Relaxed structures: Fm-3m Na2Se(111) on Pnma SrZrO3(010)

5 cells of Na2Se(111) on 3 of SrZrO3(010), with [1-21] along [101]; the film is strained by +3.4% and −0.5% in the plane and −0.7% along its normal. The learned potential PET-MAD placed the film on the substrate, for up to three pairs of terminations. DFT then relaxed up to 6 Å on each side of the interface, with the rest of the substrate held and the rest of the film rigid, and the same atoms of each slab alone.

The interface (50 Na, 90 O, 25 Se, 30 Sr and 30 Zr atoms), relaxed in r2SCAN+rVV10:
225
Lattice="5.782 5.8258 0 -11.5639 5.8258 0 0 0 51.2" pbc="T T F"
O -2.509 2.736 6.819
O -6.162 5.648 6.818
O -0.38 5.648 6.818
O 5.402 5.648 6.818
O -8.291 8.562 6.819
O -2.509 8.562 6.819
Sr -5.893 3.154 6.967
Sr -0.111 3.154 6.967
Sr -8.557 6.064 6.963
Sr -2.775 6.064 6.963
Sr 3.007 6.064 6.963
Sr -5.893 8.98 6.967
O 1.163 1.737 8.565
O -4.052 4.651 8.564
O 1.73 4.651 8.564
O -4.619 7.563 8.565
O 1.163 7.563 8.565
O -4.052 10.476 8.564
Zr 0.014 0.02 8.819
Zr -2.903 2.931 8.819
Zr 2.879 2.931 8.819
Zr -5.768 5.846 8.819
Zr 0.014 5.846 8.819
Zr -2.903 8.757 8.819
O -1.724 1.171 9.12
O -6.948 4.085 9.121
O -1.166 4.085 9.121
O -7.506 6.997 9.12
O -1.724 6.997 9.12
O -6.948 9.91 9.121
Sr -0.021 2.729 10.93
O -3.303 3.032 10.916
O 2.479 3.032 10.916
Sr -8.65 5.641 10.929
Sr -2.868 5.641 10.929
Sr 2.914 5.641 10.929
O -11.15 5.944 10.916
O -5.368 5.944 10.916
O 0.414 5.944 10.916
Sr -5.803 8.555 10.93
Sr -0.021 8.555 10.93
O -3.303 8.858 10.916
O -1.664 1.238 12.641
O -7.009 4.151 12.641
O -1.227 4.151 12.641
O -7.446 7.064 12.641
O -1.664 7.064 12.641
O -7.009 9.977 12.641
Zr 0 0 12.954
Zr -2.891 2.913 12.954
Zr 2.891 2.913 12.954
Zr -5.782 5.826 12.954
Zr 0 5.826 12.954
Zr -2.891 8.739 12.954
O 1.227 1.675 13.267
O -4.118 4.588 13.267
O 1.664 4.588 13.267
O -4.555 7.501 13.267
O 1.227 7.5 13.267
O -4.118 10.413 13.267
O -2.47 2.806 15.005
Sr -5.746 3.091 15.005
Sr 0.036 3.091 15.005
O -6.202 5.718 15.005
O -0.42 5.719 15.005
O 5.361 5.718 15.005
Sr -8.709 6.004 15.005
Sr -2.927 6.004 15.005
Sr 2.855 6.004 15.005
O -8.252 8.631 15.005
O -2.47 8.631 15.005
Sr -5.746 8.917 15.005
O 1.227 1.675 16.742
O -4.118 4.588 16.742
O 1.664 4.588 16.742
O -4.555 7.501 16.742
O 1.227 7.5 16.742
O -4.118 10.413 16.742
Zr 0 0 17.055
Zr -2.891 2.913 17.055
Zr 2.891 2.913 17.055
Zr -5.782 5.826 17.055
Zr 0 5.826 17.055
Zr -2.891 8.739 17.055
O -1.664 1.238 17.368
O -7.009 4.151 17.368
O -1.227 4.151 17.368
O -7.446 7.064 17.368
O -1.664 7.064 17.368
O -7.009 9.977 17.368
Sr -0.036 2.735 19.106
O -3.312 3.02 19.106
O 2.47 3.02 19.106
Sr -8.637 5.648 19.106
Sr -2.855 5.648 19.106
Sr 2.927 5.648 19.106
O -11.143 5.933 19.106
O -5.361 5.933 19.106
O 0.421 5.933 19.106
Sr -5.818 8.561 19.106
Sr -0.036 8.561 19.106
O -3.311 8.846 19.106
O -1.648 1.252 20.8
O -7.018 4.145 20.838
O -7.437 7.072 20.815
O -1.211 4.154 20.866
O -1.658 7.07 20.912
O -7.008 9.979 20.868
Zr -0.009 0.011 21.148
Zr -2.898 2.913 21.148
Zr -5.768 5.809 21.148
Zr -8.669 8.717 21.148
Zr -2.914 8.745 21.148
Zr 0.028 5.809 21.153
O -4.081 4.621 21.398
O 1.231 7.504 21.435
O 1.229 1.678 21.471
O 1.681 4.582 21.468
O -4.568 7.51 21.454
O -4.131 10.421 21.459
O -2.486 2.775 23.174
Sr -5.829 2.969 23.209
Sr 0.033 3.08 23.24
O -6.218 5.721 23.167
O -0.292 5.757 23.231
O 5.39 5.791 23.223
Sr -2.854 6.023 23.199
O -8.274 8.617 23.224
O -2.597 8.71 23.23
Sr -5.713 8.903 23.232
Sr -8.712 5.92 23.267
Sr 2.801 5.99 23.29
O -4.226 4.456 24.487
O -4.498 7.407 24.992
O 1.259 7.442 24.993
O 1.309 1.587 25.085
Zr -2.948 3.016 25.145
O 1.613 4.435 25.105
Zr -5.731 5.712 25.134
O -4.244 10.362 25.055
Zr -0.128 0.08 25.233
Zr -8.561 8.676 25.223
O -1.759 1.287 25.336
O -1.286 4.169 25.324
Zr -0.045 5.846 25.297
Zr -2.888 8.755 25.283
O -7.018 4.143 25.405
O -7.339 6.999 25.351
O -1.601 7.136 25.433
O -7.034 10.016 25.432
Na 0.082 3.008 26.629
Na -5.706 8.555 26.652
Na -8.951 5.898 26.821
Na 3.025 5.464 26.928
Na -0.346 8.459 27.019
Se -4.284 4.476 27.794
Se 0.426 5.761 28.106
Se -3.141 9.098 28.112
Se -0.418 0.782 28.194
Se -8.033 8.29 28.192
Na -2.363 6.364 28.517
Na -3.28 1.933 29.046
Na -6.868 5.403 29.057
Na -5.769 9.928 29.227
Na 1.092 3.068 29.278
Na -4.224 4.547 30.952
Na 0.319 5.768 31.013
Na -3.049 9.103 31.01
Na -0.743 0.961 31.075
Na -7.774 8.024 31.068
Se -3.473 1.804 32.004
Se 1.152 2.969 32.004
Se -6.942 5.3 32.004
Se -2.317 6.465 32.004
Se -5.786 9.96 32.004
Na -1.537 3.756 32.957
Na 3.088 4.921 32.957
Na -9.632 6.087 32.957
Na -5.006 7.252 32.957
Na -0.381 8.417 32.957
Na -3.479 1.79 34.909
Na 1.146 2.955 34.909
Na -6.949 5.286 34.909
Na -2.323 6.451 34.909
Na -5.792 9.946 34.909
Se -1.546 3.746 35.864
Se 3.08 4.911 35.864
Se -9.641 6.076 35.864
Se -5.015 7.241 35.864
Se -0.39 8.407 35.864
Na -0.766 1.038 36.817
Na -4.235 4.533 36.817
Na 0.39 5.698 36.817
Na -7.705 8.028 36.817
Na -3.079 9.194 36.817
Na -1.552 3.732 38.769
Na 3.073 4.897 38.769
Na -9.647 6.062 38.769
Na -5.021 7.228 38.769
Na -0.396 8.393 38.769
Se -0.775 1.027 39.724
Se -4.244 4.523 39.724
Se 0.381 5.688 39.724
Se -7.713 8.018 39.724
Se -3.088 9.183 39.724
Na -3.469 1.814 40.679
Na 1.157 2.979 40.679
Na -6.938 5.309 40.679
Na -2.313 6.474 40.679
Na -5.782 9.97 40.679
Na -0.774 1.018 42.61
Na -4.243 4.514 42.61
Na 0.383 5.679 42.61
Na -7.712 8.009 42.61
Na -3.086 9.175 42.61
Se -3.471 1.8 43.618
Se 1.154 2.966 43.618
Se -6.94 5.296 43.618
Se -2.315 6.461 43.618
Se -5.784 9.957 43.618
Na -1.539 3.753 44.453
Na 3.087 4.918 44.453
Na -9.634 6.083 44.453
Na -5.008 7.248 44.453
Na -0.382 8.413 44.453

The strained slab of Fm-3m Na2Se(111) alone (50 Na and 25 Se atoms), relaxed in r2SCAN+rVV10:
75
Lattice="5.782 5.8258 0 -11.5639 5.8258 0 0 0 30.24" pbc="T T F"
Na -1.545 3.743 6.543
Na 3.08 4.911 6.546
Na -9.642 6.072 6.542
Na -5.018 7.238 6.541
Na -0.39 8.404 6.537
Se -0.768 1.031 7.373
Se -4.237 4.528 7.367
Se 0.388 5.692 7.368
Se -7.705 8.023 7.368
Se -3.078 9.188 7.372
Na -3.465 1.817 8.367
Na 1.165 2.979 8.365
Na -6.928 5.31 8.367
Na -2.304 6.479 8.368
Na -5.774 9.969 8.367
Na -0.79 1.013 10.294
Na -4.257 4.508 10.292
Na 0.368 5.67 10.296
Na -7.726 8.004 10.293
Na -3.101 9.167 10.296
Se -3.476 1.801 11.254
Se 1.149 2.966 11.254
Se -6.946 5.297 11.254
Se -2.32 6.462 11.254
Se -5.789 9.957 11.254
Na -1.54 3.753 12.207
Na 3.085 4.918 12.207
Na -9.635 6.084 12.207
Na -5.01 7.249 12.207
Na -0.384 8.414 12.207
Na -3.483 1.787 14.159
Na 1.143 2.952 14.159
Na -6.952 5.283 14.159
Na -2.326 6.448 14.159
Na -5.796 9.943 14.159
Se -1.549 3.743 15.114
Se 3.076 4.908 15.114
Se -9.644 6.073 15.114
Se -5.018 7.239 15.114
Se -0.393 8.404 15.114
Na -0.769 1.035 16.067
Na -4.239 4.53 16.067
Na 0.387 5.695 16.067
Na -7.708 8.026 16.067
Na -3.082 9.191 16.067
Na -1.555 3.729 18.019
Na 3.07 4.894 18.019
Na -9.65 6.06 18.019
Na -5.025 7.225 18.019
Na -0.399 8.39 18.019
Se -0.778 1.024 18.974
Se -4.247 4.52 18.974
Se 0.378 5.685 18.974
Se -7.717 8.015 18.974
Se -3.091 9.181 18.974
Na -3.472 1.811 19.929
Na 1.153 2.976 19.929
Na -6.941 5.306 19.929
Na -2.316 6.471 19.929
Na -5.785 9.967 19.929
Na -0.777 1.016 21.86
Na -4.246 4.511 21.86
Na 0.379 5.676 21.86
Na -7.715 8.007 21.86
Na -3.09 9.172 21.86
Se -3.474 1.798 22.868
Se 1.151 2.963 22.868
Se -6.944 5.293 22.868
Se -2.318 6.458 22.868
Se -5.787 9.954 22.868
Na -1.542 3.75 23.703
Na 3.083 4.915 23.703
Na -9.637 6.08 23.703
Na -5.011 7.245 23.703
Na -0.386 8.41 23.703

The interface (50 Na, 90 O, 25 Se, 30 Sr and 30 Zr atoms), relaxed in r2SCAN+rVV10:
225
Lattice="5.782 5.8258 0 -11.5639 5.8258 0 0 0 51.2" pbc="T T F"
O -1.593 1.306 6.604
O -7.079 4.22 6.599
O -1.297 4.22 6.599
O -7.375 7.132 6.604
O -1.593 7.132 6.604
O -7.079 10.046 6.599
Zr -2.825 2.938 6.876
Zr -5.85 5.849 6.876
Zr -0.068 5.849 6.876
Zr 5.714 5.849 6.876
Zr -8.606 8.763 6.876
Zr -2.825 8.763 6.876
O 1.35 1.535 7.099
O -4.24 4.449 7.101
O 1.542 4.449 7.101
O -4.432 7.361 7.099
O 1.35 7.361 7.099
O -4.24 10.275 7.101
Sr -5.721 3.045 8.718
Sr 0.061 3.045 8.718
Sr -8.735 5.96 8.72
Sr -2.953 5.96 8.72
Sr 2.829 5.96 8.72
Sr -5.721 8.871 8.718
O -2.48 2.832 8.83
O -6.191 5.742 8.83
O -0.409 5.742 8.83
O 5.373 5.742 8.83
O -8.262 8.658 8.83
O -2.48 8.658 8.83
O 1.225 1.672 10.556
O -4.116 4.585 10.558
O 1.666 4.585 10.558
O -4.557 7.497 10.556
O 1.225 7.498 10.556
O -4.116 10.411 10.558
Zr -2.898 2.901 10.888
Zr -5.777 5.813 10.888
Zr 0.005 5.813 10.888
Zr -8.68 8.727 10.888
Zr -2.898 8.727 10.888
Zr -5.777 11.639 10.888
O -1.664 1.238 11.187
O -7.009 4.151 11.187
O -1.227 4.151 11.187
O -7.446 7.064 11.187
O -1.664 7.064 11.187
O -7.009 9.977 11.187
Sr -0.036 2.735 12.925
O -3.312 3.02 12.925
O 2.47 3.02 12.925
Sr -8.637 5.648 12.925
Sr -2.855 5.648 12.925
Sr 2.927 5.648 12.925
O -11.143 5.933 12.925
O -5.361 5.933 12.925
O 0.421 5.933 12.925
Sr -5.818 8.561 12.925
Sr -0.036 8.561 12.925
O -3.311 8.846 12.925
O -1.664 1.238 14.663
O -7.009 4.151 14.663
O -1.227 4.151 14.663
O -7.446 7.064 14.663
O -1.664 7.064 14.663
O -7.009 9.977 14.663
Zr 0 0 14.976
Zr -2.891 2.913 14.976
Zr 2.891 2.913 14.976
Zr -5.782 5.826 14.976
Zr 0 5.826 14.976
Zr -2.891 8.739 14.976
O 1.227 1.675 15.289
O -4.118 4.588 15.289
O 1.664 4.588 15.289
O -4.555 7.501 15.289
O 1.227 7.5 15.289
O -4.118 10.413 15.289
O -2.47 2.806 17.026
Sr -5.746 3.091 17.026
Sr 0.036 3.091 17.026
O -6.202 5.718 17.026
O -0.42 5.719 17.026
O 5.361 5.718 17.026
Sr -8.709 6.004 17.026
Sr -2.927 6.004 17.026
Sr 2.855 6.004 17.026
O -8.252 8.631 17.026
O -2.47 8.631 17.026
Sr -5.746 8.917 17.026
O 1.227 1.675 18.764
O -4.118 4.588 18.764
O 1.664 4.588 18.764
O -4.555 7.501 18.764
O 1.227 7.5 18.764
O -4.118 10.413 18.764
Zr 0 0 19.077
Zr -2.891 2.913 19.077
Zr 2.891 2.913 19.077
Zr -5.782 5.826 19.077
Zr 0 5.826 19.077
Zr -2.891 8.739 19.077
O -1.664 1.238 19.39
O -7.009 4.151 19.39
O -1.227 4.151 19.39
O -7.446 7.064 19.39
O -1.664 7.064 19.39
O -7.009 9.977 19.39
Sr -0.067 2.738 21.132
O -3.251 2.993 21.147
O 2.456 3.034 21.146
Sr -8.653 5.646 21.087
Sr -2.852 5.627 21.105
Sr 2.909 5.662 21.124
O -11.161 5.94 21.125
O 0.394 5.908 21.133
O -5.357 5.957 21.124
Sr 0.003 8.534 21.088
Sr -5.814 8.567 21.112
O -3.332 8.859 21.084
O -6.925 4.122 22.828
O -1.73 7.041 22.823
O -1.692 1.143 22.951
O -1.201 4.102 22.978
O -7.479 7.066 22.974
O -7.001 9.941 22.958
Zr -2.874 8.791 23.148
Zr 2.81 2.934 23.216
Zr -11.504 5.801 23.201
Zr -5.776 5.814 23.169
Zr -0.032 5.892 23.227
Zr -2.897 2.878 23.258
O -3.958 10.546 23.275
O -4.572 7.543 23.436
O 1.123 7.598 23.395
O 1.128 1.752 23.514
O -4.074 4.617 23.53
O 1.661 4.662 23.54
Sr -5.955 8.71 25.046
Sr -5.845 3.134 25.081
Sr -0.133 3.276 25.127
Sr 3.203 5.822 25.116
Sr -8.637 5.996 25.08
Sr -2.998 6.231 25.068
O -2.475 8.713 25.125
O -6.15 5.751 25.215
O -0.545 5.877 25.219
O -5.868 11.256 25.238
O -2.488 2.56 25.252
O -8.405 8.698 25.275
Na -0.861 6.552 27.336
Na -5.167 10.79 27.349
Na 2.422 3.156 27.406
Na -2.61 2.381 27.476
Na -6.065 5.672 27.451
Se -4.15 7.574 28.18
Se -5.255 2.977 28.336
Se -0.45 3.985 28.391
Se 3.872 5.374 28.417
Se -8.73 6.361 28.383
Na -2.235 9.457 29.149
Na -3.282 4.963 29.308
Na -6.736 8.395 29.344
Na 0.158 1.411 29.391
Na 1.341 6.041 29.401
Na -5.293 2.937 31.249
Na -4.113 7.577 31.216
Na -0.632 4.057 31.289
Na 3.969 5.245 31.301
Na -8.725 6.37 31.27
Se 0.134 1.366 32.234
Se -3.335 4.862 32.234
Se 1.29 6.027 32.234
Se -6.804 8.357 32.234
Se -2.179 9.522 32.234
Na -2.555 2.153 33.187
Na 2.07 3.318 33.187
Na -6.025 5.649 33.187
Na -1.399 6.814 33.187
Na -4.868 10.309 33.187
Na 0.128 1.352 35.139
Na -3.341 4.848 35.139
Na 1.284 6.013 35.139
Na -6.811 8.343 35.139
Na -2.185 9.508 35.139
Se -2.564 2.143 36.094
Se 2.061 3.308 36.094
Se -6.033 5.638 36.094
Se -1.408 6.804 36.094
Se -4.877 10.299 36.094
Na -5.254 2.93 37.047
Na -0.628 4.095 37.047
Na 3.997 5.26 37.047
Na -8.723 6.426 37.047
Na -4.097 7.591 37.047
Na -2.571 2.129 38.999
Na 2.055 3.294 38.999
Na -6.04 5.625 38.999
Na -1.414 6.79 38.999
Na -4.883 10.285 38.999
Se -5.262 2.92 39.954
Se -0.637 4.085 39.954
Se 3.989 5.25 39.954
Se -8.732 6.415 39.954
Se -4.106 7.58 39.954
Na 0.138 1.376 40.909
Na -3.331 4.871 40.909
Na 1.295 6.036 40.909
Na -6.8 8.367 40.909
Na -2.175 9.532 40.909
Na -5.261 2.911 42.84
Na -0.636 4.076 42.84
Na 3.99 5.241 42.84
Na -8.73 6.406 42.84
Na -4.105 7.572 42.84
Se 0.136 1.363 43.848
Se -3.333 4.858 43.848
Se 1.292 6.023 43.848
Se -6.802 8.354 43.848
Se -2.177 9.519 43.848
Na -2.557 2.15 44.683
Na 2.068 3.315 44.683
Na -6.026 5.645 44.683
Na -1.401 6.81 44.683
Na -4.87 10.306 44.683
